Relaxed point defects in SnSO5 (C2/c)

Each is one defect in a periodic cell, named by the atoms that it adds and removes. Nearby atoms may have rearranged, and its site needn't be the most stable one. Unless it was free, the lattice is the bulk crystal's, which may come from another functional.

O in place of one Sn atom (O51S10Sn9, charge -1, atomic moments summing to 2.5 μB), loosely relaxed in r2SCAN:
70
Lattice="-6.6677 -4.1437 6.2776 -7.2878 -4.1437 -6.495 3.1788 -8.2873 -6.3319" pbc="T T T"
S -4.804 -11.106 -11.286
O -4.216 -11.936 -10.195
Sn -5.788 -8.459 -9.556
O -7.179 -12.913 -9.035
O -3.775 -8.765 -9.017
O -2.063 -10.44 -8.804
S -6.499 -13.794 -8.083
S -3.025 -9.622 -8.055
O -6.572 -9.178 -7.977
O 0.553 -9.107 -7.951
O -3.993 -10.466 -7.332
O -5.784 -12.979 -7.085
O -2.313 -8.759 -7.118
Sn -3.804 -12.427 -6.443
Sn -7.372 -8.327 -6.431
Sn -0.268 -8.287 -6.411
O -8.472 -11.821 -5.993
O -5.354 -7.661 -5.924
O -10.501 -14.525 -5.744
O 1.674 -7.867 -5.635
O -3.598 -6.06 -5.567
O -0.151 -10.228 -5.515
O -6.915 -10.069 -5.378
S -7.953 -11.047 -4.923
O -8.142 -7.462 -4.905
S -4.594 -6.927 -4.904
O -4.571 -11.7 -4.845
O -1.093 -7.532 -4.849
O -9.033 -10.255 -4.237
O -5.524 -6.111 -4.097
O 1.467 -6.043 -4.116
O -2.055 -10.221 -4.02
O -3.889 -7.882 -4.049
O -7.326 -11.893 -3.87
Sn -8.845 -8.339 -3.335
Sn -5.373 -4.143 -3.278
Sn -5.39 -12.379 -3.235
Sn -1.895 -8.178 -3.237
O -6.915 -8.841 -2.68
O -12.207 -10.611 -2.6
O -1.741 -6.186 -2.565
O -3.385 -4.439 -2.571
O -8.707 -6.364 -2.454
O -5.198 -10.484 -2.342
O -9.716 -9.043 -1.763
S -2.753 -5.484 -1.705
O -6.179 -4.869 -1.684
S -6.235 -9.661 -1.636
O -2.735 -8.895 -1.634
O -3.713 -6.403 -1.187
O -7.266 -10.61 -1.101
O -10.684 -6.345 -1.059
O -0.214 -2.302 -0.974
O -12.439 -8.95 -0.863
O -5.666 -8.856 -0.619
O -2.018 -4.746 -0.638
Sn -10.473 -8.279 -0.174
O -8.467 -7.768 0.496
O -5.022 -3.61 0.586
O -3.627 -8.002 0.658
O -6.746 -6.1 0.746
O -11.279 -7.545 1.392
O -4.267 -7.383 1.508
S -7.73 -6.939 1.454
S -4.291 -2.778 1.556
O -8.662 -6.115 2.228
O -6.989 -7.845 2.366
O -3.574 -3.66 2.484
O -6.538 -4.701 3.685
S -5.88 -5.595 4.64

O in place of one Sn atom (O51S10Sn9, charge -3, atomic moments summing to 0.8 μB), loosely relaxed in r2SCAN:
70
Lattice="-6.6677 -4.1437 6.2776 -7.2878 -4.1437 -6.495 3.1788 -8.2873 -6.3319" pbc="T T T"
S -4.784 -11.174 -11.318
O -4.193 -11.983 -10.2
O -7.025 -12.961 -9.077
O -3.766 -8.724 -8.901
O -2.084 -10.43 -8.773
S -6.425 -13.831 -8.087
O -6.564 -9.11 -8.061
S -3.038 -9.624 -7.997
O 0.467 -9.054 -7.951
O -4.001 -10.495 -7.292
O -5.735 -13.036 -7.05
O -2.314 -8.818 -7.013
Sn -7.377 -8.287 -6.509
Sn -0.293 -8.316 -6.324
O -8.358 -11.774 -6.072
O -5.403 -7.547 -6.014
O -10.482 -14.713 -5.86
O 1.637 -7.971 -5.592
O -3.603 -6.034 -5.578
O -6.867 -9.999 -5.393
S -7.906 -11.003 -4.981
O -8.098 -7.482 -4.901
S -4.616 -6.911 -4.943
O -4.555 -11.705 -4.83
O -1.123 -7.609 -4.734
O -9.011 -10.233 -4.31
O -2.079 -10.306 -4.214
O -3.958 -7.929 -4.157
O -5.512 -6.09 -4.098
O 1.547 -6.073 -4.149
O -7.307 -11.837 -3.898
Sn -8.86 -8.354 -3.352
Sn -5.366 -4.126 -3.266
Sn -5.402 -12.35 -3.214
Sn 1.519 -4.258 -3.157
Sn -1.961 -8.259 -3.103
O -6.962 -8.871 -2.631
O -1.846 -6.122 -2.554
O -3.393 -4.302 -2.554
O -12.27 -10.506 -2.521
O -8.622 -6.451 -2.39
O -5.238 -10.485 -2.283
O -9.764 -9.054 -1.785
S -2.807 -5.399 -1.688
O -6.235 -4.874 -1.713
S -6.274 -9.668 -1.573
O -2.678 -9.067 -1.631
O -10.646 -6.355 -1.084
O -3.822 -6.204 -1.127
O -7.298 -10.622 -1.02
O -0.292 -2.212 -0.92
O -12.511 -8.876 -0.775
O -5.717 -8.85 -0.565
O -2.018 -4.671 -0.63
Sn -10.521 -8.26 -0.198
Sn -6.952 -4.17 -0.087
O -8.531 -7.73 0.488
O -4.946 -3.762 0.502
O -3.294 -2.041 0.715
O -6.791 -6.106 0.79
O -3.559 -7.998 0.857
O -11.26 -7.524 1.407
S -7.813 -6.919 1.48
S -4.276 -2.854 1.465
O -4.357 -7.278 1.633
O -8.753 -6.048 2.199
O -7.136 -7.812 2.429
O -3.557 -3.687 2.446
O -6.596 -4.606 3.767
S -5.933 -5.522 4.705

S in place of one O atom (O49S11Sn10, charge +2), loosely relaxed in r2SCAN:
70
Lattice="-6.6677 -4.1437 6.2776 -7.2878 -4.1437 -6.495 3.1788 -8.2873 -6.3319" pbc="T T T"
S -4.807 -11.388 -11.106
O -4.35 -12.293 -10.038
O -7.228 -12.955 -8.981
O -3.718 -8.792 -8.917
O -2.079 -10.56 -8.737
O -6.458 -9.062 -8.102
S -6.51 -13.807 -8.029
S -3.048 -9.695 -7.982
O 0.42 -9.047 -7.976
O -4.03 -10.561 -7.311
O -5.823 -12.975 -7.045
O -2.311 -8.903 -6.995
Sn -7.253 -8.252 -6.535
Sn -0.335 -8.302 -6.388
O -8.808 -11.801 -6.046
O -5.263 -7.62 -5.895
O -7.072 -10.183 -5.672
O 1.815 -7.954 -5.693
O -0.138 -10.228 -5.499
O -3.618 -5.9 -5.465
S -9.652 -14.637 -5.353
S -8.083 -11.034 -5.011
O -8.054 -7.502 -4.951
O -5.074 -3.398 -4.97
S -4.592 -6.848 -4.854
O -4.648 -11.64 -4.816
O -1.022 -7.501 -4.781
O -9.061 -10.202 -4.284
O -7.419 -11.962 -4.085
O -2.091 -10.217 -4.056
O -5.594 -6.056 -4.097
O 1.658 -6.133 -4.142
O -3.869 -7.726 -3.941
Sn -12.347 -12.436 -3.398
Sn -8.85 -8.294 -3.384
Sn -5.441 -12.415 -3.254
Sn -1.88 -8.286 -3.249
Sn -5.464 -4.254 -3.056
O -3.413 -4.529 -2.788
O -6.875 -8.82 -2.672
O -12.196 -10.462 -2.637
O -8.731 -6.384 -2.398
O -1.757 -6.259 -2.447
O -5.186 -10.5 -2.343
O -9.607 -9.121 -1.819
S -2.662 -5.329 -1.778
S -6.175 -9.635 -1.674
O -2.761 -8.95 -1.66
O -6.197 -5.062 -1.498
O -10.702 -6.366 -0.976
O -3.694 -6.07 -0.993
O -7.13 -10.454 -0.905
O -12.419 -8.82 -0.895
O -1.95 -4.43 -0.888
O -0.169 -2.197 -0.943
O -5.475 -8.731 -0.73
Sn -10.465 -8.322 -0.313
Sn -3.569 -7.951 -0.238
Sn -7.009 -4.172 -0.004
O -8.648 -7.778 0.593
O -5.012 -3.638 0.612
O -6.876 -6.142 0.83
O -4.184 -7.618 1.525
S -7.846 -6.983 1.549
S -4.29 -2.779 1.559
O -8.775 -6.15 2.333
O -7.098 -7.912 2.412
O -3.572 -3.619 2.528
O -6.591 -4.6 3.708
S -5.874 -5.495 4.612

S in place of one O atom (O49S11Sn10, charge +4), loosely relaxed in r2SCAN:
70
Lattice="-6.6677 -4.1437 6.2776 -7.2878 -4.1437 -6.495 3.1788 -8.2873 -6.3319" pbc="T T T"
S -4.726 -11.522 -11.301
O -4.27 -12.12 -10.051
O -3.659 -8.814 -9.07
O -7.303 -13.145 -8.928
O -2.027 -10.543 -8.796
S -3.035 -9.698 -8.069
O -6.326 -9.022 -8.118
S -6.433 -13.888 -8.032
O 0.405 -8.994 -7.968
O -4.031 -10.555 -7.418
O -5.777 -12.989 -7.097
O -2.364 -8.867 -7.068
Sn -7.239 -8.369 -6.537
Sn -0.446 -8.302 -6.391
Sn -3.842 -12.402 -6.328
S -9.499 -15.503 -6.22
O -7.255 -10.372 -5.875
O -5.251 -7.625 -5.891
O -8.966 -12.076 -5.841
O 1.672 -8.179 -5.591
O -0.209 -10.227 -5.507
O -3.519 -6.005 -5.451
S -8.23 -11.094 -5.024
O -7.996 -7.53 -4.993
O -4.711 -11.586 -4.822
S -4.594 -6.863 -4.84
O -1.074 -7.552 -4.728
O -9.199 -10.151 -4.443
O -5.581 -5.96 -4.188
O -7.526 -11.82 -3.955
O -2.146 -10.251 -4.019
O -3.949 -7.717 -3.852
Sn -8.877 -8.301 -3.464
Sn -12.236 -12.282 -3.358
Sn -5.595 -12.298 -3.281
Sn -1.942 -8.34 -3.19
Sn -5.414 -4.253 -3.013
O -3.378 -4.57 -2.828
O -6.934 -8.91 -2.737
O -12.162 -10.265 -2.434
O -8.642 -6.421 -2.444
O -1.729 -6.303 -2.419
O -5.193 -10.484 -2.241
O -9.588 -9.243 -1.91
S -2.624 -5.341 -1.782
S -6.221 -9.596 -1.658
O -2.817 -8.963 -1.565
O -6.218 -5.041 -1.49
O -1.889 -4.39 -0.963
O -10.461 -6.563 -0.876
O -3.643 -6.031 -0.948
O -7.146 -10.388 -0.811
O -5.573 -8.579 -0.8
O -0.18 -2.1 -0.799
O -12.405 -8.638 -0.68
Sn -9.91 -8.461 -0.226
Sn -3.682 -7.932 -0.175
O -5.052 -3.66 0.645
O -8.316 -7.933 0.827
O -6.837 -6.038 0.913
O -11.657 -7.514 1.214
O -4.393 -7.336 1.508
O -4.423 -10.106 1.559
S -4.33 -2.781 1.576
S -7.747 -6.856 1.704
O -8.853 -6.072 2.262
O -3.582 -3.607 2.541
O -7.013 -7.565 2.757
O -6.636 -4.456 3.837
S -5.993 -5.431 4.661

S in place of one O atom (O49S11Sn10, charge -2), loosely relaxed in r2SCAN:
70
Lattice="-6.6677 -4.1437 6.2776 -7.2878 -4.1437 -6.495 3.1788 -8.2873 -6.3319" pbc="T T T"
O -5.186 -12.133 -10.183
O -7.331 -12.832 -8.775
O -3.774 -8.616 -8.815
O -2.063 -10.324 -8.695
O -6.579 -9.052 -8.172
S -6.586 -13.803 -7.978
S -3.042 -9.572 -7.957
O 0.418 -9.026 -8.033
O -4.035 -10.442 -7.288
O -5.828 -13.073 -6.958
O -2.371 -8.761 -6.894
Sn -7.28 -8.311 -6.536
Sn -0.381 -8.274 -6.44
O -5.275 -7.841 -6.061
O -8.713 -11.807 -5.991
O 1.553 -7.516 -5.994
O -3.48 -6.324 -5.728
O -6.972 -10.195 -5.595
O -0.032 -10.195 -5.518
S -10.07 -14.574 -5.347
S -8.003 -11.047 -4.965
S -4.466 -7.162 -5.02
O -7.992 -7.501 -4.931
O -4.515 -11.642 -4.829
O -0.949 -7.562 -4.74
S 2.05 -6.982 -4.693
O -3.987 -3.72 -4.688
O -3.753 -8.224 -4.285
O 1.208 -5.826 -4.305
O -8.954 -10.218 -4.205
O -5.298 -6.415 -4.105
O -7.34 -11.98 -4.043
O -1.916 -10.275 -3.998
Sn -5.651 -4.192 -3.476
Sn -8.839 -8.235 -3.37
Sn -5.367 -12.424 -3.296
Sn -1.919 -8.258 -3.229
O -6.891 -8.723 -2.665
O -12.262 -10.403 -2.563
O -8.841 -6.285 -2.514
O -1.966 -6.245 -2.516
O -5.273 -10.463 -2.437
O -3.539 -4.433 -2.222
O -9.648 -9.059 -1.826
S -6.234 -9.621 -1.701
O -2.803 -8.989 -1.698
S -2.808 -5.467 -1.562
O -6.247 -4.96 -1.633
O -7.263 -10.463 -1.052
O -10.711 -6.447 -1.002
O -3.725 -6.396 -0.867
O -0.224 -2.2 -0.877
O -12.395 -8.907 -0.705
O -5.538 -8.802 -0.714
O -1.928 -4.866 -0.522
Sn -10.276 -8.41 -0.142
Sn -6.951 -4.127 -0.105
Sn -3.502 -8.314 -0.006
O -8.228 -7.602 0.326
O -4.951 -3.523 0.488
O -6.597 -5.967 0.971
S -7.66 -6.861 1.455
S -4.194 -2.779 1.49
O -4.229 -7.42 1.578
O -8.694 -6.052 2.143
O -3.488 -3.749 2.343
O -7.086 -7.791 2.437
Sn -5.083 -8.213 3.103
O -6.591 -4.484 3.924
S -5.887 -5.461 4.769

S in place of one O atom (O49S11Sn10, charge +3, atomic moments summing to 0.7 μB), loosely relaxed in r2SCAN:
70
Lattice="-6.6677 -4.1437 6.2776 -7.2878 -4.1437 -6.495 3.1788 -8.2873 -6.3319" pbc="T T T"
S -4.878 -11.409 -11.104
O -4.338 -12.195 -9.999
O -3.709 -8.867 -9.04
O -7.26 -12.991 -8.929
O -2.055 -10.573 -8.758
O -6.393 -9.044 -8.106
S -6.505 -13.848 -8.016
S -3.065 -9.718 -8.035
O 0.408 -9.047 -7.961
O -4.038 -10.588 -7.364
O -2.37 -8.884 -7.052
O -5.828 -13.036 -7.013
Sn -7.228 -8.272 -6.542
Sn -0.423 -8.309 -6.406
O -8.849 -11.929 -5.972
O -5.233 -7.625 -5.866
S -9.646 -14.882 -5.752
O -7.121 -10.254 -5.775
O 1.758 -8.024 -5.649
O -0.179 -10.218 -5.493
O -3.568 -5.921 -5.442
S -8.105 -11.063 -5.024
O -8.009 -7.498 -4.968
O -4.659 -11.627 -4.796
O -1.065 -7.535 -4.763
S -4.587 -6.833 -4.832
O -9.088 -10.184 -4.366
O 1.683 -6.079 -4.222
O -5.6 -5.977 -4.152
O -7.424 -11.909 -4.039
O -2.104 -10.248 -4.004
O -3.906 -7.673 -3.854
Sn -8.831 -8.308 -3.432
Sn -5.454 -12.392 -3.23
Sn -1.907 -8.318 -3.216
Sn -5.453 -4.266 -2.999
O -3.403 -4.529 -2.832
O -6.861 -8.815 -2.66
O -12.176 -10.403 -2.619
O -8.731 -6.402 -2.417
O -1.755 -6.269 -2.431
O -5.18 -10.499 -2.298
O -9.544 -9.222 -1.893
S -2.634 -5.292 -1.799
S -6.179 -9.627 -1.649
O -2.794 -8.933 -1.596
O -6.235 -5.085 -1.48
O -10.672 -6.464 -0.969
O -3.67 -5.979 -0.964
O -1.906 -4.359 -0.965
O -7.14 -10.444 -0.879
O -12.341 -8.79 -0.853
O -0.11 -2.167 -0.881
O -5.487 -8.726 -0.694
Sn -10.306 -8.417 -0.361
Sn -3.619 -7.86 -0.22
Sn -7.022 -4.173 0.024
O -8.592 -7.791 0.604
O -5.038 -3.636 0.626
O -6.857 -6.126 0.876
O -11.766 -7.455 1.303
O -4.249 -7.492 1.525
S -7.836 -6.964 1.58
S -4.305 -2.787 1.575
O -8.8 -6.135 2.321
O -7.108 -7.877 2.475
O -3.56 -3.634 2.517
Sn -5.056 -8.214 3.096
O -6.583 -4.536 3.801
S -5.847 -5.457 4.655

S in place of one O atom (O49S11Sn10, charge +1, atomic moments summing to 0.7 μB), loosely relaxed in r2SCAN:
70
Lattice="-6.6677 -4.1437 6.2776 -7.2878 -4.1437 -6.495 3.1788 -8.2873 -6.3319" pbc="T T T"
S -4.947 -11.293 -11.157
O -4.283 -12.054 -10.098
O -7.218 -12.919 -9.01
O -3.729 -8.838 -9.022
O -2.045 -10.516 -8.73
S -6.508 -13.783 -8.059
O -6.469 -9.059 -8.084
S -3.05 -9.683 -8.031
O 0.445 -9.04 -7.983
O -4.028 -10.531 -7.332
O -5.809 -12.951 -7.073
O -2.367 -8.82 -7.055
Sn -7.256 -8.274 -6.498
Sn -0.4 -8.313 -6.425
S -10.116 -14.694 -6.061
O -8.772 -11.783 -5.973
O -5.273 -7.682 -5.884
O -7.032 -10.176 -5.584
O 1.607 -8.012 -5.577
O -0.165 -10.231 -5.531
O -3.572 -6.021 -5.491
S -8.047 -11.031 -4.936
O -8.057 -7.517 -4.916
S -4.578 -6.903 -4.856
O -4.587 -11.674 -4.832
O -1.103 -7.507 -4.825
O -9.017 -10.215 -4.183
O -2.084 -10.233 -4.052
O -5.558 -6.088 -4.104
O 1.484 -6.094 -4.127
O -7.378 -11.97 -4.027
O -3.892 -7.808 -3.932
Sn -5.397 -12.417 -3.26
Sn -8.857 -8.271 -3.334
Sn -1.898 -8.271 -3.258
Sn -5.375 -4.191 -3.19
O -3.365 -4.546 -2.664
O -12.215 -10.47 -2.596
O -6.87 -8.759 -2.614
O -5.201 -10.48 -2.377
O -8.711 -6.331 -2.445
O -1.729 -6.289 -2.41
O -9.654 -9.044 -1.76
S -6.178 -9.633 -1.662
S -2.663 -5.414 -1.695
O -2.732 -8.914 -1.65
O -6.17 -4.954 -1.623
O -7.158 -10.478 -0.952
O -10.677 -6.352 -1.021
O -3.692 -6.21 -0.981
O -0.205 -2.235 -0.926
O -12.405 -8.933 -0.784
O -5.464 -8.803 -0.674
O -1.955 -4.582 -0.726
Sn -10.448 -8.303 -0.18
Sn -3.516 -8.076 -0.086
Sn -6.992 -4.168 -0.072
O -8.534 -7.781 0.549
O -5.016 -3.648 0.596
O -6.815 -6.116 0.792
O -11.413 -7.549 1.391
S -7.791 -6.952 1.513
S -4.295 -2.79 1.544
O -4.282 -7.481 1.554
O -8.744 -6.112 2.259
O -7.078 -7.844 2.436
O -3.563 -3.633 2.494
Sn -5.08 -8.272 3.111
O -6.573 -4.57 3.815
S -5.876 -5.519 4.687

S in place of one O atom (O49S11Sn10, charge -1, atomic moments summing to 0.8 μB), loosely relaxed in r2SCAN:
70
Lattice="-6.6677 -4.1437 6.2776 -7.2878 -4.1437 -6.495 3.1788 -8.2873 -6.3319" pbc="T T T"
S -5.105 -11.186 -11.164
O -4.762 -12.19 -10.181
O -7.264 -12.836 -8.886
O -3.781 -8.638 -8.832
O -2.101 -10.368 -8.715
O -6.575 -9.046 -8.145
S -6.559 -13.794 -8.03
S -3.067 -9.587 -7.96
O 0.397 -9.041 -8.023
O -4.059 -10.452 -7.285
O -5.821 -13.046 -7.002
O -2.365 -8.793 -6.921
Sn -7.267 -8.29 -6.518
Sn -3.803 -12.411 -6.434
Sn -0.375 -8.284 -6.431
O -8.735 -11.773 -6.017
O -5.279 -7.76 -6.022
O 1.565 -7.653 -5.873
O -3.491 -6.228 -5.652
O -6.979 -10.185 -5.586
S -10.051 -14.52 -5.502
O -0.062 -10.203 -5.514
S -8.014 -11.044 -4.972
S -4.491 -7.076 -4.975
O -7.993 -7.501 -4.913
O -4.545 -11.659 -4.821
O -1.01 -7.532 -4.772
O -4.174 -3.578 -4.755
O -8.964 -10.224 -4.2
O -3.796 -8.113 -4.198
O -7.358 -12 -4.069
O -5.357 -6.309 -4.09
O 1.282 -6.006 -4.116
O -1.955 -10.267 -4.005
Sn -8.845 -8.255 -3.366
Sn -5.398 -12.435 -3.278
Sn -5.445 -4.181 -3.31
Sn -1.905 -8.258 -3.238
O -12.277 -10.434 -2.576
O -6.894 -8.711 -2.609
O -8.796 -6.305 -2.51
O -1.894 -6.246 -2.472
O -5.276 -10.47 -2.428
O -3.453 -4.424 -2.311
O -9.67 -9.074 -1.83
S -6.231 -9.634 -1.678
O -2.797 -8.95 -1.702
S -2.755 -5.452 -1.571
O -6.238 -4.953 -1.649
O -10.716 -6.404 -1.054
O -7.252 -10.48 -1.027
O -3.739 -6.333 -0.904
O -0.245 -2.205 -0.887
O -12.42 -8.908 -0.741
O -5.521 -8.847 -0.665
O -1.939 -4.808 -0.524
Sn -10.348 -8.378 -0.185
Sn -3.521 -8.246 -0.048
O -8.331 -7.658 0.359
O -4.983 -3.535 0.498
O -6.66 -6.016 0.881
S -7.695 -6.9 1.444
S -4.223 -2.784 1.5
O -4.275 -7.454 1.555
O -8.689 -6.086 2.175
O -7.074 -7.836 2.39
O -3.512 -3.741 2.359
Sn -5.094 -8.252 3.101
O -6.608 -4.519 3.878
S -5.908 -5.483 4.737

S in place of one Sn atom (O50S11Sn9, charge +2), loosely relaxed in r2SCAN:
70
Lattice="-6.6677 -4.1437 6.2776 -7.2878 -4.1437 -6.495 3.1788 -8.2873 -6.3319" pbc="T T T"
S -4.829 -11.105 -11.337
O -4.357 -12.064 -10.276
Sn -5.687 -8.432 -9.63
O -3.722 -8.72 -9.026
O -7.429 -12.81 -8.8
O -2.101 -10.481 -8.841
S -3.035 -9.646 -8.068
S -6.62 -13.767 -8
O -6.474 -9.102 -8.005
O 0.484 -9.12 -7.964
O -4.049 -10.478 -7.392
O -2.314 -8.837 -7.089
O -5.856 -12.982 -7.032
Sn -3.848 -12.397 -6.436
Sn -7.164 -8.215 -6.448
Sn -0.316 -8.228 -6.432
O -8.895 -11.979 -5.968
O 1.651 -7.744 -5.793
O -10.413 -14.563 -5.666
O -7.224 -10.265 -5.678
O -5.222 -7.923 -5.678
O -3.596 -6.159 -5.496
O -0.207 -10.095 -5.329
O -8.216 -7.537 -4.997
O -4.693 -11.694 -4.854
S -8.111 -11.035 -4.835
O -1.116 -7.442 -4.85
S -4.574 -6.963 -4.761
O -4.491 -3.507 -4.774
O -9.184 -10.279 -4.227
O -5.617 -6.154 -4.12
O 1.482 -6.04 -4.135
O -7.467 -12.01 -4.016
O -2.14 -10.213 -3.836
O -3.871 -7.758 -3.704
Sn -8.879 -8.197 -3.311
Sn -1.897 -8.241 -3.301
Sn -5.593 -4.141 -3.333
Sn -5.292 -12.463 -3.19
O -6.97 -8.988 -2.946
O -12.124 -10.563 -2.755
O -8.875 -6.209 -2.557
O -3.563 -4.98 -2.544
O -5.208 -10.508 -2.4
O -1.641 -6.409 -2.231
S -6.293 -9.671 -1.784
O -9.61 -9.016 -1.733
S -2.535 -5.401 -1.667
O -6.172 -4.88 -1.648
O -7.305 -10.605 -1.198
O -3.041 -8.513 -1.187
O -10.731 -6.389 -0.988
O -1.864 -4.354 -0.967
O -0.07 -2.26 -1.005
O -12.276 -8.966 -0.925
O -5.782 -8.741 -0.847
O -3.29 -6.202 -0.413
Sn -10.388 -8.332 -0.114
S -3.079 -7.716 -0.008
O -8.414 -7.691 0.454
O -5.094 -3.461 0.641
O -6.674 -6.043 0.78
O -4.003 -7.859 1.047
S -7.633 -6.943 1.443
S -4.339 -2.717 1.644
O -6.859 -7.931 2.241
O -8.533 -6.197 2.334
O -3.633 -3.65 2.525
O -6.45 -4.628 3.692
S -5.748 -5.562 4.574

S in place of one Sn atom (O50S11Sn9, charge +1, atomic moments summing to 0.8 μB), loosely relaxed in r2SCAN:
70
Lattice="-6.6677 -4.1437 6.2776 -7.2878 -4.1437 -6.495 3.1788 -8.2873 -6.3319" pbc="T T T"
S -4.853 -11.072 -11.322
O -4.36 -12.023 -10.268
Sn -5.691 -8.41 -9.637
O -3.732 -8.749 -9.023
O -7.157 -12.852 -8.925
O -2.101 -10.498 -8.837
S -3.037 -9.663 -8.067
S -6.491 -13.791 -8.03
O -6.506 -9.092 -8.035
O 0.516 -9.116 -7.991
O -4.042 -10.496 -7.38
O -2.311 -8.852 -7.099
O -5.782 -13.053 -6.975
Sn -7.196 -8.197 -6.485
Sn -3.802 -12.422 -6.445
Sn -0.297 -8.286 -6.434
O -5.242 -7.793 -5.862
O -9.018 -11.976 -5.845
O 1.662 -7.73 -5.793
O -7.287 -10.28 -5.728
O -10.454 -14.486 -5.632
O -0.13 -10.228 -5.496
O -3.589 -6.092 -5.523
O -8.135 -7.541 -4.962
O -4.623 -11.676 -4.858
O -1.116 -7.546 -4.851
S -8.12 -11.051 -4.832
S -4.605 -6.915 -4.847
O -4.493 -3.46 -4.784
O -5.668 -6.078 -4.25
O -7.416 -12.02 -4.051
O -2.085 -10.403 -4.063
O -9.134 -10.285 -4.14
O 1.434 -6.032 -4.128
O -3.981 -7.747 -3.822
Sn -5.59 -4.151 -3.359
Sn -1.907 -8.387 -3.294
Sn -8.843 -8.227 -3.303
Sn -5.274 -12.426 -3.205
O -6.945 -9.015 -2.924
O -12.116 -10.553 -2.698
O -8.695 -6.316 -2.465
O -3.604 -4.976 -2.45
O -5.185 -10.501 -2.334
O -1.66 -6.363 -2.075
S -6.321 -9.706 -1.743
O -9.622 -9.021 -1.734
O -6.226 -4.91 -1.707
S -2.547 -5.351 -1.58
O -7.332 -10.684 -1.237
O -10.685 -6.378 -1.064
O -3.352 -8.382 -0.968
O -0.089 -2.211 -0.993
O -12.301 -8.9 -0.927
O -1.917 -4.242 -0.917
O -5.899 -8.794 -0.747
O -3.299 -6.06 -0.209
Sn -10.392 -8.294 -0.131
S -3.23 -7.577 0.161
O -8.415 -7.704 0.476
O -4.963 -3.649 0.454
O -6.66 -6.066 0.781
O -4.094 -7.648 1.294
S -7.645 -6.932 1.452
S -4.259 -2.858 1.481
O -6.899 -7.892 2.305
O -8.555 -6.147 2.295
O -3.532 -3.775 2.373
O -6.438 -4.626 3.662
S -5.752 -5.535 4.585

Sn in place of one O atom (O49S10Sn11, charge +2), loosely relaxed in r2SCAN:
70
Lattice="-6.6677 -4.1437 6.2776 -7.2878 -4.1437 -6.495 3.1788 -8.2873 -6.3319" pbc="T T T"
S -4.95 -10.909 -11.181
O -7.175 -12.9 -8.999
O -3.723 -8.749 -9.015
O -1.99 -10.373 -8.689
O -6.453 -9.025 -8.152
S -6.541 -13.818 -8.052
S -3.025 -9.547 -8.008
O 0.449 -8.992 -7.97
O -3.989 -10.411 -7.295
O -5.762 -13.072 -7.079
O -2.343 -8.676 -7.043
Sn -7.209 -8.385 -6.527
Sn -3.792 -12.353 -6.441
Sn -0.325 -8.183 -6.404
O -8.744 -11.872 -5.997
O -10.651 -14.277 -5.769
O -5.353 -7.56 -5.838
O 1.624 -7.735 -5.663
O -7.023 -10.226 -5.568
O -0.017 -10.204 -5.466
O -3.52 -6.049 -5.432
S -8.04 -11.125 -4.961
O -8.048 -7.636 -4.852
O -4.524 -11.633 -4.818
O -1.106 -7.538 -4.775
S -4.503 -6.947 -4.812
O -4.696 -3.382 -4.822
Sn -7.722 -5.566 -4.513
O 1.232 -5.814 -4.266
O -9.037 -10.323 -4.206
O -7.36 -12.026 -4.036
O -1.974 -10.327 -4.044
O -3.85 -7.987 -4.036
O -5.368 -6.128 -3.89
Sn -5.387 -12.377 -3.26
Sn -8.989 -8.505 -3.288
Sn -1.892 -8.337 -3.229
Sn -5.03 -4.016 -3.051
O -6.988 -8.757 -2.681
O -8.795 -6.418 -2.553
O -12.264 -10.456 -2.445
O -5.263 -10.413 -2.424
O -1.691 -6.315 -2.38
O -3.151 -4.413 -2.445
O -6.397 -4.705 -1.877
S -6.226 -9.563 -1.701
O -9.811 -9.131 -1.685
O -2.716 -9 -1.645
S -2.595 -5.501 -1.58
O -10.707 -6.389 -1.065
O -3.718 -6.278 -1.041
O -7.185 -10.385 -0.939
O -5.521 -8.641 -0.813
O -12.488 -8.845 -0.667
O -0.23 -2.209 -0.723
O -1.893 -4.825 -0.479
Sn -10.481 -8.289 -0.092
Sn -3.537 -8.238 -0.072
O -4.939 -3.524 0.393
O -8.508 -7.7 0.469
O -6.792 -6.026 0.688
S -7.779 -6.846 1.428
O -4.231 -7.366 1.508
S -4.212 -2.815 1.469
O -8.754 -6 2.14
O -3.539 -3.817 2.313
O -7.075 -7.685 2.397
Sn -5.095 -8.186 3.037
O -6.635 -4.589 3.908
S -5.919 -5.486 4.806
